Relaxed structures: Fm-3m Co2FeAl(100) on Fd-3m LaRh2(100)

2 cells of Co2FeAl(100) on 1 of LaRh2(100), with [010] along [011]; the film is strained by −4.4% and −4.4% in the plane and +4.9% along its normal. The learned potential PET-MAD placed the film on the substrate, for up to three pairs of terminations. DFT then relaxed up to 6 Å on each side of the interface, with the rest of the substrate held and the rest of the film rigid, and the same atoms of each slab alone.

The interface (10 Al, 20 Co, 10 Fe, 7 La and 14 Rh atoms), relaxed in r2SCAN+rVV10:
61
Lattice="5.3938 0 0 0 5.3938 0 0 0 40.32" pbc="T T F"
La 5.388 2.683 6.517
Rh 2.696 1.275 7.395
Rh 2.699 4.1 7.386
La 5.389 5.382 8.385
Rh 1.351 2.692 9.203
Rh 4.042 2.69 9.205
La 2.695 5.392 10.234
Rh 0.001 1.346 11.133
Rh 0.001 4.036 11.137
La 2.697 2.697 12.102
Rh 1.348 0 13.055
Rh 4.045 0 13.055
La 0.002 2.696 14.024
Rh 2.707 1.358 14.953
Rh 2.708 4.041 14.952
La 0.015 0.001 15.902
Rh 1.343 2.704 16.864
Rh 4.011 2.704 16.882
La 2.722 0.013 17.798
Rh 5.368 1.387 18.808
Rh 5.367 4.029 18.805
Al 3.914 2.709 20.294
Al 1.254 0.011 20.5
Fe 1.305 2.709 20.497
Fe 3.982 0.011 20.552
Co 2.633 1.379 21.942
Co 5.305 1.39 21.942
Co 2.633 4.04 21.942
Co 5.305 4.028 21.943
Fe 1.272 0.012 23.454
Al 3.968 0.012 23.464
Al 1.278 2.709 23.474
Fe 3.969 2.709 23.476
Co 5.318 1.359 24.949
Co 2.62 4.061 24.95
Co 5.318 4.06 24.949
Co 2.62 1.358 24.95
Al 1.274 0.013 26.443
Fe 3.971 0.013 26.443
Fe 1.274 2.71 26.443
Al 3.971 2.71 26.443
Co 2.622 1.361 27.923
Co 5.319 1.361 27.923
Co 2.622 4.058 27.923
Co 5.319 4.058 27.923
Fe 1.274 0.013 29.402
Al 3.971 0.013 29.402
Al 1.274 2.71 29.402
Fe 3.971 2.71 29.402
Co 2.622 1.361 30.882
Co 5.319 1.361 30.882
Co 2.622 4.058 30.882
Co 5.319 4.058 30.882
Al 1.274 0.013 32.362
Fe 3.971 0.013 32.362
Fe 1.274 2.71 32.362
Al 3.971 2.71 32.362
Co 2.622 1.361 33.841
Co 5.319 1.361 33.841
Co 2.622 4.058 33.841
Co 5.319 4.058 33.841

The slab of Fd-3m LaRh2(100) alone (7 La and 14 Rh atoms), relaxed in r2SCAN+rVV10:
21
Lattice="5.3938 0 0 0 5.3938 0 0 0 25.6" pbc="T T F"
La 5.388 2.683 6.775
Rh 2.699 4.1 7.644
Rh 2.696 1.275 7.653
La 5.389 5.382 8.643
Rh 1.351 2.692 9.461
Rh 4.042 2.69 9.463
La 2.695 5.392 10.492
Rh 0.001 1.346 11.391
Rh 0.001 4.036 11.395
La 2.697 2.697 12.36
Rh 1.348 0 13.313
Rh 4.045 0 13.313
La 0 2.696 14.315
Rh 2.697 1.299 15.267
Rh 2.697 4.093 15.267
La 0 0 16.239
Rh 1.391 2.697 17.086
Rh 4.002 2.697 17.086
La 2.697 0.004 18.478
Rh 5.393 1.345 18.817
Rh 0 4.046 18.816

The strained slab of Fm-3m Co2FeAl(100) alone (10 Al, 20 Co and 10 Fe atoms), relaxed in r2SCAN+rVV10:
40
Lattice="5.3938 0 0 0 5.3938 0 0 0 26.88" pbc="T T F"
Al 1.283 0.018 6.68
Al 3.98 2.715 6.68
Fe 3.98 0.018 6.811
Fe 1.283 2.715 6.811
Co 2.632 1.366 8.205
Co 5.328 1.367 8.205
Co 2.631 4.063 8.205
Co 5.329 4.063 8.205
Fe 1.283 0.018 9.731
Al 3.98 0.018 9.736
Al 1.283 2.715 9.736
Fe 3.98 2.715 9.731
Co 2.632 1.366 11.21
Co 5.328 1.367 11.209
Co 2.631 4.064 11.209
Co 5.329 4.063 11.21
Al 1.283 0.018 12.7
Fe 3.98 0.018 12.7
Fe 1.283 2.715 12.7
Al 3.98 2.715 12.7
Co 2.632 1.367 14.18
Co 5.329 1.367 14.18
Co 2.632 4.064 14.18
Co 5.329 4.064 14.18
Fe 1.283 0.018 15.659
Al 3.98 0.018 15.659
Al 1.283 2.715 15.659
Fe 3.98 2.715 15.659
Co 2.632 1.367 17.139
Co 5.329 1.367 17.139
Co 2.632 4.064 17.139
Co 5.329 4.064 17.139
Al 1.283 0.018 18.619
Fe 3.98 0.018 18.619
Fe 1.283 2.715 18.619
Al 3.98 2.715 18.619
Co 2.632 1.367 20.098
Co 5.329 1.367 20.098
Co 2.632 4.064 20.098
Co 5.329 4.064 20.098

The interface (10 Al, 20 Co, 10 Fe, 7 La and 14 Rh atoms), relaxed in r2SCAN+rVV10:
61
Lattice="5.3938 0 0 0 5.3938 0 0 0 40.32" pbc="T T F"
La 5.388 2.683 6.542
Rh 2.696 1.275 7.42
Rh 2.699 4.1 7.411
La 5.389 5.382 8.41
Rh 1.351 2.692 9.228
Rh 4.042 2.69 9.23
La 2.695 5.392 10.259
Rh 0.001 1.346 11.158
Rh 0.001 4.036 11.162
La 2.697 2.697 12.127
Rh 1.348 0 13.08
Rh 4.045 0 13.08
La 0 2.693 14.05
Rh 2.697 1.351 14.981
Rh 2.697 4.041 14.976
La 0 5.386 15.938
Rh 1.378 2.705 16.899
Rh 4.014 2.705 16.899
La 2.696 0.022 17.938
Rh 5.393 1.357 18.8
Rh 5.393 3.986 18.826
Co 1.504 2.67 20.3
Co 3.888 2.671 20.3
Co 1.34 5.359 20.448
Co 4.052 5.359 20.448
Fe 5.393 1.342 21.874
Fe 2.696 4.019 21.937
Al 5.393 3.97 21.867
Al 2.696 1.314 21.957
Co 1.336 2.667 23.411
Co 4.056 2.667 23.411
Co 1.328 5.361 23.397
Co 4.064 5.361 23.397
Fe 2.696 1.316 24.886
Al 5.393 1.315 24.906
Al 2.696 4.018 24.892
Fe 5.393 4.016 24.897
Co 1.347 2.666 26.386
Co 4.044 2.666 26.386
Co 1.347 5.363 26.386
Co 4.044 5.363 26.386
Al 2.696 1.318 27.866
Fe 5.393 1.318 27.866
Fe 2.696 4.014 27.866
Al 5.393 4.014 27.866
Co 1.347 2.666 29.345
Co 4.044 2.666 29.345
Co 1.347 5.363 29.345
Co 4.044 5.363 29.345
Fe 2.696 1.318 30.825
Al 5.393 1.318 30.825
Al 2.696 4.014 30.825
Fe 5.393 4.014 30.825
Co 1.347 2.666 32.304
Co 4.044 2.666 32.304
Co 1.347 5.363 32.304
Co 4.044 5.363 32.304
Al 2.696 1.318 33.784
Fe 5.393 1.318 33.784
Fe 2.696 4.014 33.784
Al 5.393 4.014 33.784

The strained slab of Fm-3m Co2FeAl(100) alone (10 Al, 20 Co and 10 Fe atoms), relaxed in r2SCAN+rVV10:
40
Lattice="5.3938 0 0 0 5.3938 0 0 0 26.88" pbc="T T F"
Co 1.346 2.662 6.625
Co 4.043 2.662 6.625
Co 1.346 5.359 6.625
Co 4.043 5.359 6.625
Al 2.695 1.313 8.208
Al 5.391 4.01 8.208
Fe 5.392 1.313 8.26
Fe 2.695 4.01 8.26
Co 1.346 2.662 9.712
Co 4.043 2.662 9.712
Co 1.346 5.359 9.712
Co 4.043 5.359 9.712
Fe 2.695 1.313 11.219
Al 5.391 1.313 11.223
Al 2.695 4.01 11.223
Fe 5.391 4.01 11.219
Co 1.346 2.662 12.7
Co 4.043 2.662 12.7
Co 1.346 5.359 12.7
Co 4.043 5.359 12.7
Al 2.695 1.313 14.18
Fe 5.391 1.313 14.18
Fe 2.695 4.01 14.18
Al 5.391 4.01 14.18
Co 1.346 2.662 15.659
Co 4.043 2.662 15.659
Co 1.346 5.359 15.659
Co 4.043 5.359 15.659
Fe 2.695 1.313 17.139
Al 5.391 1.313 17.139
Al 2.695 4.01 17.139
Fe 5.391 4.01 17.139
Co 1.346 2.662 18.619
Co 4.043 2.662 18.619
Co 1.346 5.359 18.619
Co 4.043 5.359 18.619
Al 2.695 1.313 20.098
Fe 5.391 1.313 20.098
Fe 2.695 4.01 20.098
Al 5.391 4.01 20.098

The interface (10 Al, 20 Co, 10 Fe, 7 La and 14 Rh atoms), relaxed in r2SCAN+rVV10:
61
Lattice="5.3938 0 0 0 5.3938 0 0 0 40.96" pbc="T T F"
Rh 2.76 0.984 6.56
La 5.363 0.094 6.851
Rh 1.351 2.643 8.091
Rh 4.039 2.663 8.111
La 2.682 5.227 8.987
Rh 5.39 1.339 9.916
Rh 0.004 4.075 9.901
La 2.693 2.604 10.889
Rh 1.348 0 11.856
Rh 4.045 0 11.856
La 0 2.697 12.809
Rh 2.697 1.348 13.763
Rh 2.697 4.045 13.763
La 0.07 5.372 14.685
Rh 1.336 2.707 15.672
Rh 4.055 2.69 15.662
La 2.848 0 16.544
Rh 0.069 1.212 17.49
Rh 5.352 3.904 17.709
La 2.596 2.725 18.382
Rh 1.415 5.367 19.368
Al 5.306 3.888 20.578
Fe 5.379 1.238 20.908
Al 2.73 1.19 21.009
Fe 2.702 3.962 21.061
Co 1.296 2.596 22.351
Co 4.076 2.59 22.37
Co 4.094 5.245 22.407
Co 1.288 5.254 22.368
Fe 2.687 1.227 23.889
Al 5.389 1.233 23.926
Al 2.686 3.916 23.903
Fe 5.39 3.916 23.934
Co 1.346 2.57 25.398
Co 4.032 2.572 25.394
Co 1.345 5.27 25.391
Co 4.034 5.27 25.391
Al 2.69 1.225 26.89
Fe 5.387 1.225 26.89
Fe 2.69 3.922 26.89
Al 5.387 3.922 26.89
Co 1.342 2.573 28.369
Co 4.039 2.573 28.369
Co 1.342 5.27 28.369
Co 4.039 5.27 28.369
Fe 2.69 1.225 29.849
Al 5.387 1.225 29.849
Al 2.69 3.922 29.849
Fe 5.387 3.922 29.849
Co 1.342 2.573 31.329
Co 4.039 2.573 31.329
Co 1.342 5.27 31.329
Co 4.039 5.27 31.329
Al 2.69 1.225 32.808
Fe 5.387 1.225 32.808
Fe 2.69 3.922 32.808
Al 5.387 3.922 32.808
Co 1.342 2.573 34.288
Co 4.039 2.573 34.288
Co 1.342 5.27 34.288
Co 4.039 5.27 34.288

The slab of Fd-3m LaRh2(100) alone (7 La and 14 Rh atoms), relaxed in r2SCAN+rVV10:
21
Lattice="5.3938 0 0 0 5.3938 0 0 0 25.6" pbc="T T F"
Rh 2.76 0.984 6.538
La 5.363 0.094 6.83
Rh 1.351 2.643 8.069
Rh 4.039 2.663 8.09
La 2.682 5.227 8.966
Rh 5.39 1.339 9.895
Rh 0.004 4.075 9.879
La 2.693 2.604 10.867
Rh 1.348 0 11.835
Rh 4.045 0 11.835
La 0 2.697 12.788
Rh 2.697 1.348 13.742
Rh 2.697 4.045 13.742
La 0.07 0 14.707
Rh 1.354 2.684 15.667
Rh 4.01 2.693 15.682
La 2.858 5.321 16.568
Rh 5.366 1.334 17.457
Rh 0.081 4.052 17.523
La 2.658 2.53 18.785
Rh 1.723 0.27 19.042
